Relaxed structures: P63/mmc Ru(10-11) on Pmc21 AlGaN2(100) [wurtzite (11-20)]

4 cells of Ru(10-11) on 2 of AlGaN2(100), with [1-210] along [010]; the film is strained by +4.6% and +0.7% in the plane and −1.7% along its normal. The learned potential PET-MAD placed the film on the substrate, for up to three pairs of terminations. DFT then relaxed up to 6 Å on each side of the interface, with the rest of the substrate held and the rest of the film rigid, and the same atoms of each slab alone.

The interface (Al24Ga24N48Ru48), relaxed in r2SCAN+rVV10:
144
Lattice="0 5.4351 0 -10.1755 0 0 0 0 43.2" pbc="T T F"
N -6.941 1.844 6.932
N -1.853 1.844 6.932
N -9.486 3.591 6.932
N -4.398 3.591 6.932
Al -5.182 1.993 7.144
Al -0.094 1.993 7.144
Al -7.726 3.441 7.147
Al -2.639 3.441 7.147
Ga -7.622 0.9 8.448
Ga -2.534 0.9 8.448
Ga -10.166 4.534 8.45
Ga -5.078 4.534 8.45
N -9.578 0.937 8.5
N -4.49 0.937 8.5
N -7.035 4.497 8.502
N -1.947 4.497 8.502
Al -10.173 1.819 10.091
N -6.981 1.841 10.066
Al -5.085 1.819 10.091
N -1.893 1.841 10.066
N -9.526 3.593 10.066
Al -7.63 3.615 10.091
N -4.438 3.593 10.066
Al -2.542 3.615 10.091
N -9.587 0.94 11.643
Ga -7.629 0.913 11.64
N -4.5 0.94 11.643
Ga -2.541 0.913 11.64
Ga -10.172 4.521 11.64
N -7.043 4.494 11.644
Ga -5.084 4.521 11.64
N -1.956 4.494 11.644
Al -5.088 1.816 13.209
Al 0 1.816 13.209
N -6.976 1.854 13.209
N -1.889 1.854 13.209
N -9.52 3.581 13.209
Al -7.632 3.619 13.209
N -4.433 3.581 13.209
Al -2.544 3.619 13.209
N -9.595 0.944 14.779
Ga -7.634 0.915 14.779
N -4.507 0.944 14.779
Ga -2.546 0.915 14.779
N -7.051 4.491 14.779
Ga -5.09 4.52 14.779
N -1.963 4.491 14.779
Ga -0.002 4.52 14.779
Al -5.088 1.816 16.35
Al 0 1.816 16.35
N -6.976 1.854 16.35
N -1.889 1.854 16.35
N -9.52 3.581 16.35
Al -7.632 3.619 16.35
N -4.433 3.581 16.35
Al -2.544 3.619 16.35
N -9.595 0.944 17.921
Ga -7.634 0.915 17.921
N -4.507 0.944 17.921
Ga -2.546 0.915 17.921
N -7.051 4.491 17.921
Ga -5.09 4.52 17.921
N -1.963 4.491 17.921
Ga -0.002 4.52 17.921
Al -5.092 1.827 19.477
Al -0.003 1.81 19.5
N -6.984 1.852 19.487
N -1.892 1.856 19.494
N -9.53 3.579 19.494
Al -7.639 3.618 19.489
N -4.437 3.592 19.488
Al -2.546 3.626 19.497
Ga -7.642 0.905 21.047
N -4.506 0.96 21.036
Ga -5.102 4.547 21.038
N -9.597 0.917 21.076
Ga -2.553 0.93 21.063
N -7.059 4.493 21.061
N -1.975 4.509 21.076
Ga -0.024 4.505 21.06
N -6.97 1.87 22.588
Al -5.095 1.862 22.588
N -1.857 1.903 22.614
N -9.535 3.539 22.603
Al -7.656 3.613 22.636
N -4.438 3.605 22.599
Al -10.157 1.76 22.667
Al -2.572 3.653 22.659
N -4.43 0.945 24.034
N -7.041 4.498 24.147
Ga -5.142 4.593 24.107
Ga -7.553 0.958 24.169
Ga -2.485 1.019 24.183
Ga -0.12 4.156 24.247
N -1.993 4.552 24.206
N -9.507 1.013 24.302
Ru -9.302 2.406 25.963
Ru -4.318 1.08 26.078
Ru -4.098 3.67 26.137
Ru -9.249 5.254 26.095
Ru -6.958 3.859 26.226
Ru -1.849 5.08 26.331
Ru -1.841 2.392 26.363
Ru -6.916 1.134 26.521
Ru -0.266 1.076 27.95
Ru -5.325 2.485 28.005
Ru -0.218 3.796 27.956
Ru -5.318 5.106 27.981
Ru -2.948 1.054 28.317
Ru -8.058 2.494 28.333
Ru -2.911 3.801 28.372
Ru -8.03 5.131 28.354
Ru -6.529 1.084 30.028
Ru -1.458 2.429 30.024
Ru -6.537 3.791 30.034
Ru -1.421 5.165 30.029
Ru -9.292 1.082 30.353
Ru -4.211 2.431 30.373
Ru -9.318 3.797 30.357
Ru -4.211 5.157 30.356
Ru -2.646 1.079 32.017
Ru -7.733 2.438 32.017
Ru -2.646 3.797 32.017
Ru -7.733 5.155 32.017
Ru -5.402 1.079 32.356
Ru -0.315 2.438 32.356
Ru -5.402 3.797 32.356
Ru -0.315 5.156 32.356
Ru -8.951 1.078 34.064
Ru -3.863 2.437 34.064
Ru -8.951 3.795 34.064
Ru -3.863 5.154 34.064
Ru -1.524 1.079 34.396
Ru -6.611 2.438 34.396
Ru -1.524 3.796 34.396
Ru -6.611 5.155 34.396
Ru -4.963 1.079 35.998
Ru -10.051 2.438 35.998
Ru -4.963 3.797 35.998
Ru -10.051 5.155 35.998
Ru -7.792 1.079 36.29
Ru -2.704 2.437 36.29
Ru -7.792 3.796 36.29
Ru -2.704 5.155 36.29

The strained slab of P63/mmc Ru(10-11) alone (Ru48), relaxed in r2SCAN+rVV10:
48
Lattice="0 5.4351 0 -10.1755 0 0 0 0 24" pbc="T T F"
Ru -4.134 1.102 6.912
Ru -9.222 2.46 6.912
Ru -4.134 3.819 6.912
Ru -9.222 5.178 6.912
Ru -6.962 1.102 7.199
Ru -1.874 2.461 7.199
Ru -6.962 3.819 7.199
Ru -1.874 5.178 7.199
Ru -0.234 1.102 8.78
Ru -5.321 2.461 8.78
Ru -0.234 3.819 8.78
Ru -5.321 5.178 8.78
Ru -2.987 1.102 9.123
Ru -8.074 2.461 9.123
Ru -2.987 3.819 9.123
Ru -8.074 5.178 9.123
Ru -6.548 1.102 10.83
Ru -1.46 2.461 10.83
Ru -6.548 3.819 10.83
Ru -1.46 5.178 10.83
Ru -9.303 1.102 11.176
Ru -4.215 2.461 11.176
Ru -9.303 3.819 11.176
Ru -4.215 5.178 11.176
Ru -2.657 1.102 12.821
Ru -7.745 2.461 12.821
Ru -2.657 3.819 12.821
Ru -7.745 5.178 12.821
Ru -5.414 1.102 13.16
Ru -0.327 2.461 13.16
Ru -5.414 3.82 13.16
Ru -0.327 5.178 13.16
Ru -8.963 1.101 14.868
Ru -3.875 2.459 14.868
Ru -8.963 3.818 14.868
Ru -3.875 5.177 14.868
Ru -1.536 1.101 15.2
Ru -6.623 2.46 15.2
Ru -1.536 3.819 15.2
Ru -6.623 5.178 15.2
Ru -4.975 1.102 16.802
Ru -10.063 2.461 16.802
Ru -4.975 3.819 16.802
Ru -10.063 5.178 16.802
Ru -7.804 1.101 17.094
Ru -2.716 2.46 17.094
Ru -7.804 3.819 17.094
Ru -2.716 5.178 17.094

The interface (Al24Ga24N48Ru48), relaxed in r2SCAN+rVV10:
144
Lattice="0 5.4351 0 -10.1755 0 0 0 0 43.2" pbc="T T F"
N -9.56 0.947 6.943
N -4.472 0.947 6.943
N -7.017 4.485 6.943
N -1.93 4.485 6.943
Ga -7.752 0.736 7.123
Ga -2.664 0.736 7.123
Ga -5.208 4.695 7.122
Ga -0.12 4.695 7.122
Al -7.631 3.597 8.449
Al -2.543 3.597 8.449
Al -10.172 1.836 8.45
N -6.972 1.845 8.475
Al -5.084 1.836 8.45
N -1.884 1.845 8.475
N -9.519 3.588 8.476
N -4.431 3.588 8.476
Ga -7.635 0.906 10.076
Ga -2.547 0.906 10.076
N -9.597 0.953 10.053
N -4.509 0.953 10.053
N -7.054 4.481 10.052
Ga -5.092 4.528 10.076
N -1.966 4.481 10.052
Ga -0.004 4.528 10.076
N -6.981 1.85 11.626
Al -5.09 1.818 11.627
N -1.894 1.85 11.626
Al -0.002 1.818 11.627
N -9.526 3.585 11.626
Al -7.634 3.617 11.627
N -4.438 3.585 11.626
Al -2.546 3.617 11.627
N -9.595 0.944 13.195
Ga -7.634 0.915 13.195
N -4.507 0.944 13.195
Ga -2.546 0.915 13.195
N -7.051 4.491 13.195
Ga -5.09 4.52 13.195
N -1.963 4.491 13.195
Ga -0.002 4.52 13.195
Al -5.088 1.816 14.766
Al 0 1.816 14.766
N -6.976 1.854 14.766
N -1.889 1.854 14.766
N -9.52 3.581 14.766
Al -7.632 3.619 14.766
N -4.433 3.581 14.766
Al -2.544 3.619 14.766
N -9.595 0.944 16.336
Ga -7.634 0.915 16.336
N -4.507 0.944 16.336
Ga -2.546 0.915 16.336
N -7.051 4.491 16.336
Ga -5.09 4.52 16.336
N -1.963 4.491 16.336
Ga -0.002 4.52 16.336
Al -5.088 1.816 17.907
Al 0 1.816 17.907
N -6.976 1.854 17.907
N -1.889 1.854 17.907
N -9.52 3.581 17.907
Al -7.632 3.619 17.907
N -4.433 3.581 17.907
Al -2.544 3.619 17.907
N -9.59 0.947 19.473
Ga -7.632 0.923 19.482
N -4.503 0.936 19.472
Ga -2.544 0.913 19.477
N -7.043 4.503 19.471
Ga -5.088 4.516 19.482
N -1.961 4.493 19.474
Ga -0.001 4.528 19.466
Al -10.174 1.837 21.029
Al -5.094 1.808 21.031
N -9.518 3.602 21.032
Al -7.629 3.638 21.039
Al -2.541 3.607 21.035
N -1.89 1.842 21.055
N -6.98 1.87 21.057
N -4.431 3.571 21.065
N -4.492 0.906 22.582
Ga -2.545 0.891 22.636
N -9.583 0.956 22.589
Ga -7.647 0.954 22.649
N -1.944 4.49 22.588
N -7.011 4.557 22.581
Ga -0.003 4.564 22.593
Ga -5.077 4.494 22.651
N -9.451 3.579 24.037
Al -5.143 1.739 24.103
Al -0.018 1.883 24.104
N -6.955 1.956 24.148
Al -2.48 3.593 24.132
Al -7.596 3.703 24.123
N -1.857 1.814 24.166
N -4.347 3.561 24.245
Ru -4.186 5.026 25.974
Ru -9.177 0.855 26.136
Ru -4.103 2.414 26.138
Ru -9.353 3.697 26.098
Ru -1.827 1.03 26.21
Ru -6.907 2.261 26.304
Ru -6.913 5.002 26.369
Ru -1.791 3.75 26.502
Ru -5.331 3.683 27.948
Ru -5.283 0.969 27.955
Ru -0.207 2.282 27.98
Ru -0.216 5.1 28.009
Ru -7.995 3.662 28.322
Ru -2.957 5.095 28.316
Ru -7.977 0.978 28.363
Ru -2.899 2.299 28.364
Ru -1.421 0.954 30.035
Ru -6.484 2.334 30.027
Ru -1.41 3.696 30.024
Ru -6.512 5.041 30.021
Ru -4.171 3.689 30.35
Ru -4.195 0.97 30.356
Ru -9.267 2.328 30.358
Ru -9.261 5.038 30.374
Ru -7.701 0.969 32.015
Ru -2.613 2.328 32.015
Ru -7.701 3.687 32.015
Ru -2.613 5.045 32.015
Ru -0.282 0.969 32.354
Ru -5.37 2.328 32.354
Ru -0.282 3.687 32.354
Ru -5.37 5.046 32.354
Ru -3.831 0.968 34.063
Ru -8.918 2.327 34.063
Ru -3.831 3.685 34.063
Ru -8.918 5.044 34.063
Ru -6.579 0.969 34.394
Ru -1.491 2.328 34.394
Ru -6.579 3.686 34.394
Ru -1.491 5.045 34.394
Ru -10.019 0.969 35.997
Ru -4.931 2.328 35.997
Ru -10.019 3.687 35.997
Ru -4.931 5.045 35.997
Ru -2.672 0.969 36.288
Ru -7.76 2.328 36.288
Ru -2.672 3.686 36.288
Ru -7.76 5.045 36.288
